Relaxed structures from a DFT study of an adlayer of SiF on Ni/Si-terminated NiSi(111)

They can include metastable forms and reference structures, such as a clean host or a free molecule. Learned potentials proposed many of the starting structures, and made any amorphous part.

A slab (FNi42Si49), relaxed in rev-vdW-DF2 with the first 51 atoms held:
92
Lattice="12.2077 0 0 -3.6401 9.4845 0 0 0 25" pbc="T T F"
Si 10.925 0.632 6
Si 5.643 3.794 6
Si 0.36 6.955 6
Ni 10.224 2.833 6.214
Ni 4.942 5.995 6.214
Ni -0.341 9.156 6.214
Si 5.426 0.475 6.349
Si 0.144 3.637 6.349
Si 7.069 6.798 6.349
Si 1.746 1.488 6.425
Si 8.671 4.65 6.425
Si 3.389 7.811 6.425
Ni 3.874 2.291 6.56
Ni -1.409 5.453 6.56
Ni 5.516 8.614 6.56
Si 8.455 1.331 6.774
Si 3.172 4.492 6.774
Si -2.11 7.654 6.774
Ni 6.365 2.25 7.511
Ni 1.083 5.412 7.511
Ni 8.008 8.573 7.511
Ni -0.119 1.743 7.78
Ni 6.806 4.905 7.78
Ni 1.523 8.066 7.78
Si 9.998 2.662 8.517
Si 4.716 5.824 8.517
Si -0.567 8.985 8.517
Ni 2.372 1.702 8.731
Ni 9.297 4.863 8.731
Ni 4.015 8.025 8.731
Si 6.102 0.357 8.942
Si 4.499 2.505 8.866
Si 0.82 3.518 8.942
Si -0.783 5.667 8.866
Si 7.745 6.68 8.942
Si 6.142 8.828 8.866
Ni 8.229 1.16 9.077
Ni 2.947 4.321 9.077
Ni -2.336 7.483 9.077
Si 0.603 0.2 9.291
Si 7.528 3.361 9.291
Si 2.246 6.522 9.291
Ni 10.721 1.119 10.028
Ni 5.438 4.28 10.028
Ni 0.156 7.441 10.028
Ni 4.236 0.612 10.296
Ni -1.046 3.773 10.296
Ni 5.879 6.934 10.296
Si 2.147 1.531 11.033
Si 9.072 4.692 11.033
Si 3.789 7.854 11.033
Ni 8.361 6.885 11.228
Ni 6.72 0.566 11.252
Ni 1.441 3.721 11.252
Si 8.864 1.341 11.417
Si 3.59 4.513 11.416
Si -0.111 5.529 11.434
Si -1.727 7.655 11.394
Si 5.179 2.382 11.466
Si 6.823 8.691 11.499
Ni 0.391 0.014 11.587
Ni 7.307 3.167 11.591
Ni 2.043 6.32 11.557
Si -0.339 2.226 11.789
Si 6.62 5.393 11.796
Si 1.349 8.544 11.787
Ni 4.51 6.312 12.54
Ni -0.796 9.416 12.505
Ni 9.755 3.136 12.556
Ni 3.296 2.617 12.822
Ni -1.986 5.74 12.855
Ni 4.95 8.934 12.871
Si 1.274 3.359 13.64
Ni 0.521 5.606 13.623
Si 8.237 6.629 13.643
Si 6.565 0.308 13.662
Ni 5.71 2.517 13.726
Ni 7.442 8.862 13.729
Si 2.623 6.339 13.933
Si -0.948 7.409 13.921
Si 0.991 0.281 13.996
Si 9.477 1.232 14.046
Ni -0.566 1.904 13.985
Si 7.847 3.203 13.957
Si 4.24 4.402 14.014
Ni 6.444 5.032 13.985
Ni 1.194 8.163 13.989
Si 4.151 0.943 14.207
Si -1.072 4.093 14.239
Si 5.892 7.245 14.226
Si -0.913 9.118 15.54
F -0.984 8.919 17.142

A slab (F4Ni42Si52), relaxed in rev-vdW-DF2 with the first 51 atoms held:
98
Lattice="12.2077 0 0 -3.6401 9.4845 0 0 0 25" pbc="T T F"
Si 10.925 0.632 6
Si 5.643 3.794 6
Si 0.36 6.955 6
Ni 10.224 2.833 6.214
Ni 4.942 5.995 6.214
Ni -0.341 9.156 6.214
Si 5.426 0.475 6.349
Si 0.144 3.637 6.349
Si 7.069 6.798 6.349
Si 1.746 1.488 6.425
Si 8.671 4.65 6.425
Si 3.389 7.811 6.425
Ni 3.874 2.291 6.56
Ni -1.409 5.453 6.56
Ni 5.516 8.614 6.56
Si 8.455 1.331 6.774
Si 3.172 4.492 6.774
Si -2.11 7.654 6.774
Ni 6.365 2.25 7.511
Ni 1.083 5.412 7.511
Ni 8.008 8.573 7.511
Ni -0.119 1.743 7.78
Ni 6.806 4.905 7.78
Ni 1.523 8.066 7.78
Si 9.998 2.662 8.517
Si 4.716 5.824 8.517
Si -0.567 8.985 8.517
Ni 2.372 1.702 8.731
Ni 9.297 4.863 8.731
Ni 4.015 8.025 8.731
Si 6.102 0.357 8.942
Si 4.499 2.505 8.866
Si 0.82 3.518 8.942
Si -0.783 5.667 8.866
Si 7.745 6.68 8.942
Si 6.142 8.828 8.866
Ni 8.229 1.16 9.077
Ni 2.947 4.321 9.077
Ni -2.336 7.483 9.077
Si 0.603 0.2 9.291
Si 7.528 3.361 9.291
Si 2.246 6.522 9.291
Ni 10.721 1.119 10.028
Ni 5.438 4.28 10.028
Ni 0.156 7.441 10.028
Ni 4.236 0.612 10.296
Ni -1.046 3.773 10.296
Ni 5.879 6.934 10.296
Si 2.147 1.531 11.033
Si 9.072 4.692 11.033
Si 3.789 7.854 11.033
Ni 6.73 0.575 11.214
Ni 1.44 3.725 11.236
Ni 8.356 6.894 11.178
Si 8.865 1.318 11.447
Si 3.564 4.512 11.419
Si -0.104 5.55 11.446
Si -1.718 7.69 11.395
Si 5.159 2.383 11.476
Si 6.804 8.68 11.54
Ni 0.361 0.022 11.592
Ni 7.308 3.192 11.613
Ni 2.02 6.367 11.632
Si -0.324 2.234 11.813
Si 6.566 5.368 11.781
Si 1.349 8.57 11.788
Ni 9.789 3.123 12.498
Ni 4.511 6.292 12.487
Ni -0.787 9.44 12.546
Ni -1.979 5.798 12.75
Ni 3.297 2.607 12.885
Ni 4.981 8.897 12.975
Si 8.115 6.534 13.422
Si 6.508 0.393 13.508
Si 1.158 3.551 13.533
Ni 5.73 2.517 13.732
Ni 0.402 5.667 13.741
Si 0.953 0.15 13.87
Ni 7.464 8.713 13.888
Si 7.92 3.05 14.007
Si 4.324 4.416 14.005
Ni 6.529 4.975 14.044
Si 2.581 6.102 14.047
Ni 1.211 8.179 13.997
Si 9.576 1.242 14.073
Ni -0.52 1.978 14.05
Si -0.968 7.508 14.06
Si -1.379 4.2 14.339
Si 4.138 0.899 14.361
Si 5.747 7.138 14.401
Si 3.602 8.055 14.922
Si 2.086 1.867 15.019
Si 8.77 5.061 15.402
Si 9.227 7.534 15.386
F 3.516 8.721 16.397
F 1.935 2.543 16.48
F -3.124 8.251 16.831
F 8.286 4.731 16.915

A slab (F4Ni42Si52), relaxed in rev-vdW-DF2 with the first 51 atoms held:
98
Lattice="12.2077 0 0 -3.6401 9.4845 0 0 0 25" pbc="T T F"
Si 10.925 0.632 6
Si 5.643 3.794 6
Si 0.36 6.955 6
Ni 10.224 2.833 6.214
Ni 4.942 5.995 6.214
Ni -0.341 9.156 6.214
Si 5.426 0.475 6.349
Si 0.144 3.637 6.349
Si 7.069 6.798 6.349
Si 1.746 1.488 6.425
Si 8.671 4.65 6.425
Si 3.389 7.811 6.425
Ni 3.874 2.291 6.56
Ni -1.409 5.453 6.56
Ni 5.516 8.614 6.56
Si 8.455 1.331 6.774
Si 3.172 4.492 6.774
Si -2.11 7.654 6.774
Ni 6.365 2.25 7.511
Ni 1.083 5.412 7.511
Ni 8.008 8.573 7.511
Ni -0.119 1.743 7.78
Ni 6.806 4.905 7.78
Ni 1.523 8.066 7.78
Si 9.998 2.662 8.517
Si 4.716 5.824 8.517
Si -0.567 8.985 8.517
Ni 2.372 1.702 8.731
Ni 9.297 4.863 8.731
Ni 4.015 8.025 8.731
Si 6.102 0.357 8.942
Si 4.499 2.505 8.866
Si 0.82 3.518 8.942
Si -0.783 5.667 8.866
Si 7.745 6.68 8.942
Si 6.142 8.828 8.866
Ni 8.229 1.16 9.077
Ni 2.947 4.321 9.077
Ni -2.336 7.483 9.077
Si 0.603 0.2 9.291
Si 7.528 3.361 9.291
Si 2.246 6.522 9.291
Ni 10.721 1.119 10.028
Ni 5.438 4.28 10.028
Ni 0.156 7.441 10.028
Ni 4.236 0.612 10.296
Ni -1.046 3.773 10.296
Ni 5.879 6.934 10.296
Si 2.147 1.531 11.033
Si 9.072 4.692 11.033
Si 3.789 7.854 11.033
Ni 6.73 0.576 11.211
Ni 1.452 3.729 11.205
Ni 8.374 6.89 11.226
Si 8.859 1.347 11.415
Si 3.574 4.501 11.424
Si -1.72 7.69 11.382
Si 5.161 2.398 11.465
Si -0.126 5.539 11.461
Si 6.808 8.702 11.478
Ni 0.373 0.038 11.601
Ni 7.309 3.203 11.632
Ni 2.022 6.355 11.618
Si -0.306 2.236 11.78
Si 6.604 5.396 11.789
Si 1.335 8.562 11.8
Ni 9.816 3.125 12.479
Ni 4.512 6.288 12.489
Ni -0.796 9.448 12.569
Ni -1.979 5.742 12.911
Ni 4.962 8.899 12.888
Ni 3.303 2.593 12.959
Si 6.578 0.386 13.492
Si 1.209 3.549 13.474
Si 8.132 6.688 13.509
Ni 5.777 2.529 13.735
Ni 0.447 5.647 13.718
Ni 7.339 8.803 13.767
Si 9.629 1.24 14.01
Ni -0.385 1.833 14
Si 7.948 2.952 14.049
Si 4.337 4.42 14.045
Ni 6.521 5.002 14.005
Si 2.615 6.118 14.042
Si -0.975 7.49 13.992
Ni 1.211 8.166 14.043
Si -2.721 9.267 13.953
Si 4.295 0.944 14.242
Si -1.146 4.013 14.357
Si 5.751 7.17 14.358
Si 1.977 1.711 14.851
Si 8.929 4.904 14.939
Si 3.63 8.07 14.948
Si -0.48 9.017 15.773
F 2.001 2.444 16.304
F 8.859 5.578 16.413
F 3.535 8.747 16.421
F -0.112 8.842 17.328

A slab (F4Ni42Si52), relaxed in rev-vdW-DF2 with the first 51 atoms held:
98
Lattice="12.2077 0 0 -3.6401 9.4845 0 0 0 25" pbc="T T F"
Si 10.925 0.632 6
Si 5.643 3.794 6
Si 0.36 6.955 6
Ni 10.224 2.833 6.214
Ni 4.942 5.995 6.214
Ni -0.341 9.156 6.214
Si 5.426 0.475 6.349
Si 0.144 3.637 6.349
Si 7.069 6.798 6.349
Si 1.746 1.488 6.425
Si 8.671 4.65 6.425
Si 3.389 7.811 6.425
Ni 3.874 2.291 6.56
Ni -1.409 5.453 6.56
Ni 5.516 8.614 6.56
Si 8.455 1.331 6.774
Si 3.172 4.492 6.774
Si -2.11 7.654 6.774
Ni 6.365 2.25 7.511
Ni 1.083 5.412 7.511
Ni 8.008 8.573 7.511
Ni -0.119 1.743 7.78
Ni 6.806 4.905 7.78
Ni 1.523 8.066 7.78
Si 9.998 2.662 8.517
Si 4.716 5.824 8.517
Si -0.567 8.985 8.517
Ni 2.372 1.702 8.731
Ni 9.297 4.863 8.731
Ni 4.015 8.025 8.731
Si 6.102 0.357 8.942
Si 4.499 2.505 8.866
Si 0.82 3.518 8.942
Si -0.783 5.667 8.866
Si 7.745 6.68 8.942
Si 6.142 8.828 8.866
Ni 8.229 1.16 9.077
Ni 2.947 4.321 9.077
Ni -2.336 7.483 9.077
Si 0.603 0.2 9.291
Si 7.528 3.361 9.291
Si 2.246 6.522 9.291
Ni 10.721 1.119 10.028
Ni 5.438 4.28 10.028
Ni 0.156 7.441 10.028
Ni 4.236 0.612 10.296
Ni -1.046 3.773 10.296
Ni 5.879 6.934 10.296
Si 2.147 1.531 11.033
Si 9.072 4.692 11.033
Si 3.789 7.854 11.033
Ni 6.74 0.556 11.212
Ni 8.367 6.904 11.232
Ni 1.417 3.733 11.3
Si 8.856 1.337 11.403
Si 5.186 2.375 11.447
Si 3.567 4.497 11.43
Si -0.128 5.539 11.485
Si -1.717 7.662 11.456
Si 6.834 8.707 11.49
Ni 0.404 0.03 11.617
Ni 7.303 3.199 11.629
Ni 2.011 6.337 11.576
Si -0.349 2.194 11.768
Si 6.62 5.397 11.78
Si 1.351 8.553 11.783
Ni 9.79 3.113 12.472
Ni 4.503 6.274 12.534
Ni -0.713 9.433 12.457
Ni 3.323 2.566 12.793
Ni -1.955 5.722 12.909
Ni 4.966 8.914 12.862
Si 6.484 0.413 13.493
Si 8.133 6.684 13.504
Si 1.183 3.376 13.619
Ni 5.713 2.523 13.741
Ni 0.506 5.63 13.783
Si 2.616 6.545 13.846
Ni 7.355 8.796 13.818
Si 9.591 1.224 13.998
Ni -0.449 1.794 13.979
Si 7.891 2.936 14.035
Ni 6.51 5.018 14.008
Si -0.997 7.58 14.001
Ni 1.146 8.308 14.011
Si 1.802 1.102 14.089
Si 4.353 4.345 14.087
Si -1.197 3.987 14.332
Si 5.724 7.198 14.374
Si 4.162 0.987 14.522
Si 8.902 4.884 14.932
Si 3.714 8.245 15.022
Si -2.94 8.704 15.003
Si 2.293 4.646 15.232
F 8.816 5.538 16.413
F 3.541 8.915 16.484
F -3.074 8.608 16.605
F 2.088 4.819 16.818

A slab (F4Ni42Si52), relaxed in rev-vdW-DF2 with the first 51 atoms held:
98
Lattice="12.2077 0 0 -3.6401 9.4845 0 0 0 25" pbc="T T F"
Si 10.925 0.632 6
Si 5.643 3.794 6
Si 0.36 6.955 6
Ni 10.224 2.833 6.214
Ni 4.942 5.995 6.214
Ni -0.341 9.156 6.214
Si 5.426 0.475 6.349
Si 0.144 3.637 6.349
Si 7.069 6.798 6.349
Si 1.746 1.488 6.425
Si 8.671 4.65 6.425
Si 3.389 7.811 6.425
Ni 3.874 2.291 6.56
Ni -1.409 5.453 6.56
Ni 5.516 8.614 6.56
Si 8.455 1.331 6.774
Si 3.172 4.492 6.774
Si -2.11 7.654 6.774
Ni 6.365 2.25 7.511
Ni 1.083 5.412 7.511
Ni 8.008 8.573 7.511
Ni -0.119 1.743 7.78
Ni 6.806 4.905 7.78
Ni 1.523 8.066 7.78
Si 9.998 2.662 8.517
Si 4.716 5.824 8.517
Si -0.567 8.985 8.517
Ni 2.372 1.702 8.731
Ni 9.297 4.863 8.731
Ni 4.015 8.025 8.731
Si 6.102 0.357 8.942
Si 4.499 2.505 8.866
Si 0.82 3.518 8.942
Si -0.783 5.667 8.866
Si 7.745 6.68 8.942
Si 6.142 8.828 8.866
Ni 8.229 1.16 9.077
Ni 2.947 4.321 9.077
Ni -2.336 7.483 9.077
Si 0.603 0.2 9.291
Si 7.528 3.361 9.291
Si 2.246 6.522 9.291
Ni 10.721 1.119 10.028
Ni 5.438 4.28 10.028
Ni 0.156 7.441 10.028
Ni 4.236 0.612 10.296
Ni -1.046 3.773 10.296
Ni 5.879 6.934 10.296
Si 2.147 1.531 11.033
Si 9.072 4.692 11.033
Si 3.789 7.854 11.033
Ni 6.714 0.555 11.249
Ni 8.357 6.899 11.261
Si 8.839 1.345 11.384
Si 5.208 2.392 11.431
Ni 1.415 3.736 11.382
Si 3.589 4.506 11.433
Si -0.103 5.545 11.428
Si -1.708 7.651 11.415
Si 6.827 8.693 11.441
Ni 0.406 0.005 11.575
Ni 7.319 3.178 11.599
Ni 2.044 6.329 11.57
Si -0.35 2.203 11.766
Si 6.632 5.4 11.789
Si 1.331 8.557 11.819
Ni 9.757 3.108 12.517
Ni -0.794 9.43 12.518
Ni 4.522 6.295 12.556
Ni 3.344 2.588 12.744
Ni 4.953 8.9 12.815
Ni -1.948 5.74 12.858
Si 6.573 0.482 13.599
Ni 5.784 2.596 13.744
Si 1.275 3.08 13.737
Ni 0.582 5.513 13.682
Si 8.232 6.566 13.661
Ni 7.475 8.775 13.654
Si 2.605 6.543 13.841
Si 9.567 1.087 13.924
Si -0.893 7.386 13.942
Si 0.994 0.212 14.009
Ni -0.57 1.847 13.978
Si 7.922 3.456 14.009
Ni 6.411 5.126 13.998
Si 4.317 4.361 14.076
Ni 1.144 8.342 14.052
Si -1.166 4.094 14.246
Si 4.12 1.077 14.256
Si 5.807 7.307 14.379
Si 3.709 8.192 15.079
Si 2.224 4.601 15.194
Si 9.614 2.767 15.575
Si -0.882 9.122 15.552
F 3.457 8.743 16.582
F 2.064 4.78 16.786
F -0.958 8.928 17.15
F 9.547 2.562 17.17

A slab (F6Ni42Si54), relaxed in rev-vdW-DF2 with the first 51 atoms held:
102
Lattice="12.2077 0 0 -3.6401 9.4845 0 0 0 25" pbc="T T F"
Si 10.925 0.632 6
Si 5.643 3.794 6
Si 0.36 6.955 6
Ni 10.224 2.833 6.214
Ni 4.942 5.995 6.214
Ni -0.341 9.156 6.214
Si 5.426 0.475 6.349
Si 0.144 3.637 6.349
Si 7.069 6.798 6.349
Si 1.746 1.488 6.425
Si 8.671 4.65 6.425
Si 3.389 7.811 6.425
Ni 3.874 2.291 6.56
Ni -1.409 5.453 6.56
Ni 5.516 8.614 6.56
Si 8.455 1.331 6.774
Si 3.172 4.492 6.774
Si -2.11 7.654 6.774
Ni 6.365 2.25 7.511
Ni 1.083 5.412 7.511
Ni 8.008 8.573 7.511
Ni -0.119 1.743 7.78
Ni 6.806 4.905 7.78
Ni 1.523 8.066 7.78
Si 9.998 2.662 8.517
Si 4.716 5.824 8.517
Si -0.567 8.985 8.517
Ni 2.372 1.702 8.731
Ni 9.297 4.863 8.731
Ni 4.015 8.025 8.731
Si 6.102 0.357 8.942
Si 4.499 2.505 8.866
Si 0.82 3.518 8.942
Si -0.783 5.667 8.866
Si 7.745 6.68 8.942
Si 6.142 8.828 8.866
Ni 8.229 1.16 9.077
Ni 2.947 4.321 9.077
Ni -2.336 7.483 9.077
Si 0.603 0.2 9.291
Si 7.528 3.361 9.291
Si 2.246 6.522 9.291
Ni 10.721 1.119 10.028
Ni 5.438 4.28 10.028
Ni 0.156 7.441 10.028
Ni 4.236 0.612 10.296
Ni -1.046 3.773 10.296
Ni 5.879 6.934 10.296
Si 2.147 1.531 11.033
Si 9.072 4.692 11.033
Si 3.789 7.854 11.033
Ni 6.728 0.568 11.215
Ni 1.451 3.726 11.188
Ni 8.378 6.896 11.204
Si 8.859 1.362 11.421
Si 3.574 4.496 11.417
Si -1.713 7.685 11.405
Si 5.166 2.39 11.46
Si -0.13 5.552 11.471
Si 6.8 8.703 11.479
Ni 0.37 0.043 11.593
Ni 7.314 3.209 11.649
Ni 2.017 6.34 11.632
Si -0.313 2.233 11.77
Si 6.631 5.403 11.762
Si 1.315 8.549 11.843
Ni 4.542 6.283 12.449
Ni 9.82 3.135 12.495
Ni -0.799 9.438 12.589
Ni 3.289 2.601 12.915
Ni -1.961 5.759 12.929
Ni 4.938 8.918 12.883
Si 1.176 3.561 13.439
Si 6.507 0.394 13.485
Si 8.147 6.761 13.479
Ni 5.722 2.522 13.732
Ni 0.503 5.698 13.784
Ni 7.312 8.848 13.768
Si -2.766 9.394 13.948
Si 9.586 1.255 14.015
Ni -0.455 1.916 14.003
Si 4.334 4.416 14.035
Ni 6.513 5.017 13.965
Si 2.681 6.137 14.005
Si -1.023 7.56 14.031
Si 7.885 2.919 14.06
Ni 1.274 8.185 14.17
Si 4.168 0.982 14.321
Si 5.754 7.173 14.325
Si -1.167 4.062 14.474
Si 1.901 1.804 14.865
Si 8.801 4.928 14.86
Si 3.656 8.108 14.932
Si -0.038 5.564 15.992
Si 0.566 9.097 16.206
F 1.941 2.365 16.381
F 8.724 5.475 16.388
Si -1.141 7.594 16.42
F 3.761 8.791 16.399
F 0.895 4.919 17.133
F -2.364 7.797 17.444
F 4.983 0.197 17.485

A slab (F6Ni42Si54), relaxed in rev-vdW-DF2 with the first 51 atoms held:
102
Lattice="12.2077 0 0 -3.6401 9.4845 0 0 0 25" pbc="T T F"
Si 10.925 0.632 6
Si 5.643 3.794 6
Si 0.36 6.955 6
Ni 10.224 2.833 6.214
Ni 4.942 5.995 6.214
Ni -0.341 9.156 6.214
Si 5.426 0.475 6.349
Si 0.144 3.637 6.349
Si 7.069 6.798 6.349
Si 1.746 1.488 6.425
Si 8.671 4.65 6.425
Si 3.389 7.811 6.425
Ni 3.874 2.291 6.56
Ni -1.409 5.453 6.56
Ni 5.516 8.614 6.56
Si 8.455 1.331 6.774
Si 3.172 4.492 6.774
Si -2.11 7.654 6.774
Ni 6.365 2.25 7.511
Ni 1.083 5.412 7.511
Ni 8.008 8.573 7.511
Ni -0.119 1.743 7.78
Ni 6.806 4.905 7.78
Ni 1.523 8.066 7.78
Si 9.998 2.662 8.517
Si 4.716 5.824 8.517
Si -0.567 8.985 8.517
Ni 2.372 1.702 8.731
Ni 9.297 4.863 8.731
Ni 4.015 8.025 8.731
Si 6.102 0.357 8.942
Si 4.499 2.505 8.866
Si 0.82 3.518 8.942
Si -0.783 5.667 8.866
Si 7.745 6.68 8.942
Si 6.142 8.828 8.866
Ni 8.229 1.16 9.077
Ni 2.947 4.321 9.077
Ni -2.336 7.483 9.077
Si 0.603 0.2 9.291
Si 7.528 3.361 9.291
Si 2.246 6.522 9.291
Ni 10.721 1.119 10.028
Ni 5.438 4.28 10.028
Ni 0.156 7.441 10.028
Ni 4.236 0.612 10.296
Ni -1.046 3.773 10.296
Ni 5.879 6.934 10.296
Si 2.147 1.531 11.033
Si 9.072 4.692 11.033
Si 3.789 7.854 11.033
Ni 8.361 6.891 11.234
Ni 6.707 0.552 11.275
Ni 1.423 3.745 11.272
Si 8.847 1.36 11.396
Si 5.196 2.384 11.428
Si 3.593 4.54 11.436
Si -1.709 7.663 11.419
Si 6.81 8.716 11.436
Si -0.127 5.545 11.485
Ni 0.387 0.029 11.625
Ni 7.297 3.183 11.588
Ni 2.015 6.323 11.573
Si -0.324 2.223 11.786
Si 6.606 5.403 11.805
Si 1.267 8.53 11.804
Ni 9.765 3.126 12.542
Ni 4.484 6.33 12.612
Ni -0.8 9.457 12.551
Ni 3.324 2.602 12.678
Ni 4.936 8.963 12.79
Ni -1.972 5.733 12.906
Si 8.089 6.717 13.538
Si 6.458 0.301 13.585
Si 1.261 3.343 13.614
Ni 7.338 8.841 13.696
Ni 5.721 2.512 13.757
Ni 0.548 5.586 13.77
Si 2.591 6.819 13.794
Si 7.85 3.278 13.879
Si 9.627 1.218 13.992
Ni -0.438 1.849 14.033
Si 4.325 4.325 14.035
Ni 6.42 5.138 14.044
Si -1.05 7.545 13.987
Ni 1.004 8.439 14.1
Si -2.712 9.281 14.052
Si 3.876 1.138 14.382
Si -1.205 4.04 14.396
Si 5.638 7.367 14.384
Si 8.94 5.015 15.045
Si 2.334 4.841 15.166
Si 1.733 1.661 15.323
Si 7.764 1.092 15.439
Si 1.993 7.997 16.011
Si 4.347 8.331 16.198
F 8.772 5.685 16.507
F 7.324 2.016 16.703
F 2.218 4.768 16.768
F 1.327 1.806 16.878
F 1.254 7.317 17.269
F 4.882 8.051 17.695

A slab (F6Ni42Si54), relaxed in rev-vdW-DF2 with the first 51 atoms held:
102
Lattice="12.2077 0 0 -3.6401 9.4845 0 0 0 25" pbc="T T F"
Si 10.925 0.632 6
Si 5.643 3.794 6
Si 0.36 6.955 6
Ni 10.224 2.833 6.214
Ni 4.942 5.995 6.214
Ni -0.341 9.156 6.214
Si 5.426 0.475 6.349
Si 0.144 3.637 6.349
Si 7.069 6.798 6.349
Si 1.746 1.488 6.425
Si 8.671 4.65 6.425
Si 3.389 7.811 6.425
Ni 3.874 2.291 6.56
Ni -1.409 5.453 6.56
Ni 5.516 8.614 6.56
Si 8.455 1.331 6.774
Si 3.172 4.492 6.774
Si -2.11 7.654 6.774
Ni 6.365 2.25 7.511
Ni 1.083 5.412 7.511
Ni 8.008 8.573 7.511
Ni -0.119 1.743 7.78
Ni 6.806 4.905 7.78
Ni 1.523 8.066 7.78
Si 9.998 2.662 8.517
Si 4.716 5.824 8.517
Si -0.567 8.985 8.517
Ni 2.372 1.702 8.731
Ni 9.297 4.863 8.731
Ni 4.015 8.025 8.731
Si 6.102 0.357 8.942
Si 4.499 2.505 8.866
Si 0.82 3.518 8.942
Si -0.783 5.667 8.866
Si 7.745 6.68 8.942
Si 6.142 8.828 8.866
Ni 8.229 1.16 9.077
Ni 2.947 4.321 9.077
Ni -2.336 7.483 9.077
Si 0.603 0.2 9.291
Si 7.528 3.361 9.291
Si 2.246 6.522 9.291
Ni 10.721 1.119 10.028
Ni 5.438 4.28 10.028
Ni 0.156 7.441 10.028
Ni 4.236 0.612 10.296
Ni -1.046 3.773 10.296
Ni 5.879 6.934 10.296
Si 2.147 1.531 11.033
Si 9.072 4.692 11.033
Si 3.789 7.854 11.033
Ni 6.722 0.553 11.235
Ni 8.364 6.901 11.228
Ni 1.416 3.73 11.274
Si 8.854 1.365 11.405
Si 5.2 2.379 11.437
Si 3.574 4.518 11.407
Si -1.7 7.662 11.426
Si 6.805 8.721 11.445
Si -0.113 5.542 11.507
Ni 0.391 0.024 11.63
Ni 2.033 6.328 11.59
Ni 7.301 3.195 11.655
Si -0.353 2.207 11.78
Si 6.621 5.404 11.773
Si 1.289 8.548 11.829
Ni 9.804 3.142 12.491
Ni -0.799 9.452 12.544
Ni 4.489 6.297 12.554
Ni 3.317 2.6 12.697
Ni 4.917 8.948 12.812
Ni -1.966 5.754 12.916
Si 8.1 6.723 13.521
Si 6.526 0.306 13.563
Si 1.213 3.333 13.596
Ni 7.304 8.847 13.717
Ni 5.716 2.507 13.809
Ni 0.567 5.607 13.807
Si 2.621 6.838 13.886
Si 9.502 1.234 14.029
Ni -0.507 1.839 14.021
Si 7.888 3.025 14.028
Si 4.301 4.346 13.962
Ni 6.466 5.058 13.979
Si -0.999 7.545 14.023
Si -2.734 9.241 14.035
Ni 1.033 8.485 14.126
Si 5.687 7.305 14.312
Si -1.197 4.044 14.367
Si 3.715 1.142 14.473
Si 8.895 4.951 14.957
Si 2.293 4.789 15.166
Si 1.543 1.675 15.349
Si 5.641 1.749 15.898
Si 3.97 7.472 15.916
Si 2.069 8.914 16.137
F 8.763 5.606 16.433
F 2.076 4.766 16.758
F 1.155 1.772 16.91
F 5.8 2.775 17.132
F 4.221 6.58 17.238
F 1.332 8.429 17.498

A slab (F6Ni42Si54), relaxed in rev-vdW-DF2 with the first 51 atoms held:
102
Lattice="12.2077 0 0 -3.6401 9.4845 0 0 0 25" pbc="T T F"
Si 10.925 0.632 6
Si 5.643 3.794 6
Si 0.36 6.955 6
Ni 10.224 2.833 6.214
Ni 4.942 5.995 6.214
Ni -0.341 9.156 6.214
Si 5.426 0.475 6.349
Si 0.144 3.637 6.349
Si 7.069 6.798 6.349
Si 1.746 1.488 6.425
Si 8.671 4.65 6.425
Si 3.389 7.811 6.425
Ni 3.874 2.291 6.56
Ni -1.409 5.453 6.56
Ni 5.516 8.614 6.56
Si 8.455 1.331 6.774
Si 3.172 4.492 6.774
Si -2.11 7.654 6.774
Ni 6.365 2.25 7.511
Ni 1.083 5.412 7.511
Ni 8.008 8.573 7.511
Ni -0.119 1.743 7.78
Ni 6.806 4.905 7.78
Ni 1.523 8.066 7.78
Si 9.998 2.662 8.517
Si 4.716 5.824 8.517
Si -0.567 8.985 8.517
Ni 2.372 1.702 8.731
Ni 9.297 4.863 8.731
Ni 4.015 8.025 8.731
Si 6.102 0.357 8.942
Si 4.499 2.505 8.866
Si 0.82 3.518 8.942
Si -0.783 5.667 8.866
Si 7.745 6.68 8.942
Si 6.142 8.828 8.866
Ni 8.229 1.16 9.077
Ni 2.947 4.321 9.077
Ni -2.336 7.483 9.077
Si 0.603 0.2 9.291
Si 7.528 3.361 9.291
Si 2.246 6.522 9.291
Ni 10.721 1.119 10.028
Ni 5.438 4.28 10.028
Ni 0.156 7.441 10.028
Ni 4.236 0.612 10.296
Ni -1.046 3.773 10.296
Ni 5.879 6.934 10.296
Si 2.147 1.531 11.033
Si 9.072 4.692 11.033
Si 3.789 7.854 11.033
Ni 6.722 0.553 11.237
Ni 8.364 6.901 11.228
Ni 1.416 3.73 11.276
Si 8.854 1.365 11.405
Si 5.199 2.379 11.436
Si 3.573 4.518 11.408
Si -1.7 7.663 11.426
Si 6.805 8.721 11.446
Si -0.114 5.542 11.506
Ni 0.39 0.024 11.63
Ni 2.032 6.328 11.588
Ni 7.301 3.195 11.652
Si -0.354 2.207 11.781
Si 6.621 5.404 11.773
Si 1.289 8.548 11.83
Ni 9.803 3.144 12.492
Ni -0.799 9.453 12.545
Ni 4.488 6.298 12.554
Ni 3.317 2.6 12.698
Ni 4.917 8.95 12.811
Ni -1.968 5.754 12.914
Si 8.099 6.725 13.521
Si 6.527 0.306 13.567
Si 1.212 3.335 13.598
Ni 7.302 8.848 13.719
Ni 5.715 2.509 13.806
Ni 0.566 5.609 13.806
Si 2.62 6.84 13.883
Si 9.501 1.235 14.03
Ni -0.507 1.84 14.021
Si 7.888 3.03 14.024
Si 4.3 4.347 13.963
Ni 6.464 5.06 13.979
Si -0.999 7.545 14.022
Si -2.735 9.24 14.034
Ni 1.032 8.486 14.125
Si 5.684 7.307 14.313
Si -1.197 4.045 14.366
Si 3.721 1.144 14.475
Si 8.896 4.953 14.957
Si 2.293 4.795 15.165
Si 1.547 1.672 15.347
Si 5.658 1.748 15.894
Si 3.968 7.471 15.917
Si 2.068 8.914 16.136
F 8.763 5.61 16.431
F 2.072 4.77 16.757
F 1.156 1.778 16.907
F 5.856 2.771 17.125
F 4.219 6.577 17.238
F 1.33 8.438 17.5
